Relaxed structures: In0.0625Ga0.9375As/GaAs0.9375Sb0.0625 on GaAs(001)

Each layer is strained to the substrate's lattice, and an alloy is one quasirandom cell.

A superlattice of the two layers (As47Ga46In2Sb), relaxed in r2SCAN:
96
Lattice="7.9917 0 0 0 7.9917 0 0 0 34.2238" pbc="T T T"
Ga 0 4.005 0.73
Ga 3.996 3.996 0.723
In 0 7.972 0.73
Ga 3.996 7.991 0.726
As 2 4 2.154
As 5.992 4.001 2.154
As 2.091 7.987 2.235
As 5.901 7.987 2.235
Ga 2.013 2.015 3.599
Ga 5.979 2.015 3.599
Ga 2.016 5.977 3.608
Ga 5.975 5.977 3.608
As 0 1.999 5.003
As 3.996 2.012 5.027
As 0 5.993 5.005
As 3.996 5.981 5.035
Ga 0 0.001 6.429
Ga 3.996 0.002 6.434
Ga 0 3.996 6.427
Ga 3.996 3.994 6.433
As 2.01 3.996 7.833
As 5.982 3.996 7.833
As 1.998 0.001 7.854
As 5.994 0.001 7.854
Ga 2.013 2.012 9.258
Ga 5.979 2.012 9.258
Ga 2.014 5.981 9.257
Ga 5.978 5.981 9.257
As 0 2.085 10.627
As 0 5.908 10.625
As 3.996 1.996 10.706
As 3.996 5.997 10.707
In 0 0 12.142
Ga 3.996 0.002 12.14
Ga 0 3.997 12.126
Ga 3.996 3.996 12.128
As 2.091 0.002 13.648
As 5.9 0.002 13.648
As 1.999 3.996 13.553
As 5.993 3.996 13.553
Ga 2.016 2.021 15.011
Ga 5.976 2.021 15.011
Ga 2.018 5.972 15.007
Ga 5.974 5.972 15.007
As 0 2.003 16.407
As 3.996 2.024 16.444
As 0 5.991 16.401
As 3.996 5.97 16.438
Ga 0 3.999 17.829
Ga 0 7.99 17.82
Ga 3.996 7.989 17.823
Ga 3.996 4.001 17.868
As 1.999 7.988 19.239
As 5.992 7.988 19.239
As 1.991 4.002 19.257
As 6 4.002 19.257
Ga 2.004 1.996 20.651
Ga 5.987 1.996 20.651
Ga 1.995 5.998 20.67
Ga 5.996 5.998 20.67
As 0 1.997 22.04
As 3.996 1.998 22.081
As 0 5.997 22.086
As 3.996 5.996 22.088
Ga 0 0.026 23.468
Ga 3.996 0.001 23.505
Ga 0 3.972 23.468
Ga 3.996 3.996 23.505
As 1.976 0.02 24.899
As 6.016 0.02 24.899
As 1.978 3.976 24.904
As 6.014 3.976 24.904
Ga 1.905 5.997 26.274
Ga 6.086 5.997 26.274
Ga 1.991 1.995 26.357
Ga 6.001 1.995 26.357
As 0 1.996 27.788
As 3.996 1.984 27.774
As 0 5.996 27.785
Sb 3.996 6.005 27.773
Ga 0 0.004 29.22
Ga 0 3.991 29.211
Ga 3.996 0.089 29.3
Ga 3.996 3.904 29.25
As 2.003 3.974 30.639
As 5.989 3.974 30.639
As 1.981 0.018 30.68
As 6.011 0.018 30.68
Ga 1.993 2.015 32.095
Ga 5.999 2.015 32.095
Ga 2.02 5.973 32.055
Ga 5.972 5.973 32.055
As 0 5.897 33.423
As 3.996 1.998 33.521
As 0 2.086 33.477
As 3.996 5.992 33.515
